Relaxed structures: Pm-3m VRh3(110) on Fm-3m ZrO2(110)

1 cell of VRh3(110) on 1 of ZrO2(110), with [001] along [1-10]; the film is strained by −4.7% and −4.7% in the plane and +3.9% along its normal. The learned potential PET-MAD placed the film on the substrate, for up to three pairs of terminations. DFT then relaxed up to 6 Å on each side of the interface, with the rest of the substrate held and the rest of the film rigid, and the same atoms of each slab alone.

The interface (22 O, 15 Rh, 5 V and 11 Zr atoms), relaxed in r2SCAN+rVV10:
53
Lattice="3.5926 0 0 0 5.0807 0 0 0 46.08" pbc="T T F"
O 1.797 1.227 6.89
O 1.796 3.863 6.889
Zr 0.001 5.079 7.153
Zr 1.798 2.539 8.543
O 0.001 1.272 8.726
O 0.002 3.796 8.725
O 1.797 1.271 10.52
O 1.797 3.819 10.52
Zr 0 0 10.593
O 0 1.27 12.308
Zr 1.796 2.54 12.308
O 0 3.811 12.308
Zr 0 0 14.105
O 1.796 1.27 14.105
O 1.796 3.811 14.105
O 0 1.27 15.901
Zr 1.796 2.54 15.901
O 0 3.811 15.901
Zr 0 0 17.697
O 1.796 1.27 17.697
O 1.796 3.811 17.697
O 0 1.27 19.494
Zr 1.796 2.54 19.494
O 0 3.811 19.494
O 1.796 1.148 21.276
O 1.797 3.693 21.302
Zr 0 5.075 21.28
O 3.592 1.427 23.017
Zr 1.796 2.53 23.097
O 0 3.935 23.128
O 1.796 1.03 24.677
Zr 3.592 0.029 24.842
O 1.796 3.579 25.039
Rh 1.793 1.028 26.877
V 1.795 3.389 26.877
Rh 3.59 4.583 27.916
Rh 3.59 2.077 28.435
V 1.794 0.901 29.588
Rh 1.794 3.529 29.643
Rh 3.59 2.238 31.053
Rh 3.59 4.763 31.078
Rh 1.794 0.97 32.418
V 1.794 3.51 32.418
Rh 3.59 2.24 33.803
Rh 3.59 4.78 33.803
Rh 1.794 3.511 35.142
V 1.794 0.968 35.2
Rh 3.59 2.238 36.511
Rh 3.589 4.779 36.516
Rh 1.794 0.972 37.853
V 1.794 3.507 38.008
Rh 0 2.26 39.214
Rh 3.591 4.758 39.212

The strained slab of Pm-3m VRh3(110) alone (15 Rh and 5 V atoms), relaxed in r2SCAN+rVV10:
20
Lattice="3.5926 0 0 0 5.0807 0 0 0 25.6" pbc="T T F"
Rh 1.788 1.033 6.614
V 1.788 3.574 6.872
Rh 3.584 2.296 7.92
Rh 3.584 4.852 7.921
Rh 1.788 3.574 9.348
V 1.788 1.034 9.44
Rh 3.584 2.309 10.786
Rh 3.584 4.839 10.786
Rh 1.788 1.034 12.164
V 1.788 3.574 12.164
Rh 3.584 2.304 13.549
Rh 3.584 4.844 13.549
V 1.789 1.032 14.945
Rh 1.788 3.575 14.888
Rh 3.584 2.303 16.257
Rh 3.584 4.843 16.262
Rh 1.788 1.036 17.6
V 1.789 3.571 17.754
Rh 3.587 2.324 18.96
Rh 3.585 4.823 18.959

The interface (22 O, 15 Rh, 5 V and 11 Zr atoms), relaxed in r2SCAN+rVV10:
53
Lattice="3.5926 0 0 0 5.0807 0 0 0 46.08" pbc="T T F"
O 1.797 1.227 6.83
O 1.796 3.863 6.829
Zr 0.001 5.079 7.093
Zr 1.798 2.539 8.483
O 0.001 1.272 8.666
O 0.002 3.796 8.665
Zr 0 0 10.533
O 1.797 1.271 10.46
O 1.797 3.819 10.46
O 0 1.27 12.248
Zr 1.796 2.54 12.248
O 0 3.811 12.248
Zr 0 0 14.045
O 1.796 1.27 14.045
O 1.796 3.811 14.045
O 0 1.27 15.841
Zr 1.796 2.54 15.841
O 0 3.811 15.841
Zr 0 0 17.637
O 1.796 1.27 17.637
O 1.796 3.811 17.637
O 0 1.27 19.434
Zr 1.796 2.54 19.434
O 0 3.811 19.434
Zr 0.001 0.005 21.203
O 1.796 1.306 21.229
O 1.796 3.846 21.228
O 0 1.253 23.016
O 0 3.784 23.018
Zr 1.796 2.538 23.075
Zr 0 5.078 24.724
O 1.796 1.271 24.805
O 1.796 3.84 24.804
Rh 1.797 1.278 26.895
Rh 1.797 3.827 26.897
V 0.001 0.012 28.097
Rh 0 2.552 28.315
Rh 1.797 1.272 29.596
Rh 1.797 3.831 29.598
V 0.001 2.552 30.913
Rh 0 0.012 30.994
Rh 1.797 1.282 32.352
Rh 1.797 3.822 32.352
V 0 0.012 33.736
Rh 0 2.552 33.736
Rh 1.795 1.279 35.105
Rh 1.795 3.822 35.108
Rh 3.592 0.01 36.52
V 0.004 2.554 36.464
Rh 1.795 1.287 37.913
Rh 1.796 3.82 37.922
V 0.001 0.015 39.047
Rh 3.592 2.547 39.261

The strained slab of Pm-3m VRh3(110) alone (15 Rh and 5 V atoms), relaxed in r2SCAN+rVV10:
20
Lattice="3.5926 0 0 0 5.0807 0 0 0 25.6" pbc="T T F"
Rh 1.796 1.253 6.626
Rh 1.797 3.85 6.627
V 0.001 0.011 7.822
Rh 0 2.552 7.992
Rh 1.796 1.279 9.328
Rh 1.796 3.823 9.33
V 0.001 2.552 10.645
Rh 0 0.011 10.704
Rh 1.796 1.282 12.052
Rh 1.796 3.822 12.052
V 0 0.011 13.436
Rh 0 2.552 13.436
Rh 1.794 1.279 14.805
Rh 1.795 3.821 14.808
Rh 3.591 0.01 16.22
V 0.003 2.554 16.165
Rh 1.794 1.287 17.613
Rh 1.795 3.819 17.622
V 0.001 0.015 18.748
Rh 3.591 2.546 18.961

The interface (22 O, 15 Rh, 5 V and 11 Zr atoms), relaxed in r2SCAN+rVV10:
53
Lattice="3.5926 0 0 0 5.0807 0 0 0 48" pbc="T T F"
O 1.797 1.227 7.448
O 1.796 3.863 7.448
Zr 0.001 5.079 7.712
Zr 1.798 2.539 9.102
O 0.001 1.272 9.285
O 0.002 3.796 9.284
O 1.797 1.271 11.078
O 1.797 3.819 11.079
Zr 0 0 11.152
O 0 1.27 12.867
Zr 1.796 2.54 12.867
O 0 3.811 12.867
Zr 0 0 14.663
O 1.796 1.27 14.663
O 1.796 3.811 14.663
O 0 1.27 16.46
Zr 1.796 2.54 16.46
O 0 3.811 16.46
Zr 0 0 18.256
O 1.796 1.27 18.256
O 1.796 3.811 18.256
O 0 1.27 20.052
Zr 1.796 2.54 20.052
O 0 3.811 20.052
O 1.796 1.148 21.849
Zr 0 5.066 21.83
O 1.796 3.69 21.852
O 0 3.908 23.642
O 0 1.369 23.658
Zr 1.796 2.555 23.684
Zr 0 0.016 25.381
O 1.796 3.793 25.399
O 1.796 1.204 25.462
Rh 1.796 2.572 27.141
Rh 3.592 4.358 28.269
V 3.591 1.644 28.464
Rh 1.795 0.428 29.81
Rh 1.795 3.014 29.751
Rh 3.591 1.743 31.141
V 3.592 4.287 31.165
Rh 1.795 3.019 32.542
Rh 1.795 0.483 32.551
V 3.592 1.748 33.918
Rh 3.592 4.289 33.918
Rh 1.794 0.478 35.275
Rh 1.794 3.017 35.276
Rh 3.591 1.748 36.651
V 0.001 4.285 36.682
Rh 1.794 0.432 37.971
Rh 1.795 3.01 38.045
V 0.001 1.647 39.346
Rh 3.591 4.324 39.472
Rh 1.801 2.49 40.619

The strained slab of Pm-3m VRh3(110) alone (15 Rh and 5 V atoms), relaxed in r2SCAN+rVV10:
20
Lattice="3.5926 0 0 0 5.0807 0 0 0 26.88" pbc="T T F"
Rh 1.794 2.482 6.739
Rh 3.59 4.375 7.845
V 3.59 1.674 8.019
Rh 1.794 3.054 9.297
Rh 1.794 0.47 9.354
Rh 3.59 1.771 10.687
V 3.59 4.316 10.667
Rh 1.794 0.512 12.083
Rh 1.794 3.052 12.069
V 3.59 1.778 13.444
Rh 3.59 4.318 13.444
Rh 1.793 0.507 14.801
Rh 1.792 3.047 14.803
Rh 3.589 1.777 16.178
V 3.592 4.314 16.209
Rh 1.793 0.461 17.498
Rh 1.793 3.039 17.572
V 3.592 1.676 18.873
Rh 3.59 4.353 18.999
Rh 1.8 2.52 20.145
